Relaxed point defects in KCdAs (P4/nmm)

Each is one defect in a periodic cell, named by the atoms that it adds and removes. Nearby atoms may have rearranged, and its site needn't be the most stable one. Unless it was free, the lattice is the bulk crystal's, which may come from another functional.

One Cd vacancy (As20Cd19K20), relaxed in r2SCAN+rVV10:
59
Lattice="4.5372 9.0745 -7.8564 4.5372 9.0745 7.8564 9.0745 -4.5372 7.8564" pbc="T T T"
K 5.786 10.208 -5.192
K 7.915 7.92 -2.754
K 7.965 12.498 -2.754
As 5.638 5.659 -1.612
As 10.14 5.664 -1.615
As 5.674 10.222 -1.634
Cd 5.526 3.264 0.001
Cd 10.209 3.403 0.026
Cd 7.871 5.633 0.01
Cd 3.391 5.7 0.03
Cd 12.449 5.66 -0.03
Cd 10.194 7.922 0.008
Cd 5.653 7.955 -0.008
Cd 7.94 10.209 0
Cd 10.227 12.462 -0.008
Cd 8.009 14.785 0.01
As 7.92 3.392 1.627
As 12.498 3.414 1.627
As 7.927 7.942 1.634
As 12.49 7.906 1.612
As 12.485 12.408 1.615
As 7.953 12.475 1.634
As 3.402 3.522 1.66
K 5.557 1.135 2.664
K 10.224 1.131 2.762
K 5.67 5.699 2.761
K 10.193 5.675 2.762
K 5.651 10.234 2.754
K 10.229 10.184 2.754
K 10.21 14.719 2.761
K 7.913 -1.136 5.095
K 7.937 3.387 5.094
K 12.481 3.419 5.094
K 12.505 7.942 5.095
K 12.477 12.477 5.107
K 7.941 8.054 5.192
K 7.939 12.363 5.192
As 5.669 1.121 6.222
As 10.22 1.114 6.229
As 5.706 5.684 6.244
As 10.197 5.692 6.229
As 5.552 10.208 6.196
As 10.328 10.21 6.196
As 14.815 10.217 6.241
Cd 7.979 1.065 7.846
Cd 10.209 3.403 7.831
Cd 12.439 5.74 7.846
Cd 12.506 10.221 7.826
Cd 10.347 -1.279 7.855
Cd 7.952 5.643 7.886
Cd 14.761 7.959 7.865
Cd 5.817 8.079 7.858
Cd 10.07 8.085 7.855
As 12.47 3.472 9.472
As 7.941 7.821 9.517
As 12.464 7.974 9.468
K 10.209 1.134 10.606
K 10.209 5.672 10.606
K 12.478 3.403 12.963
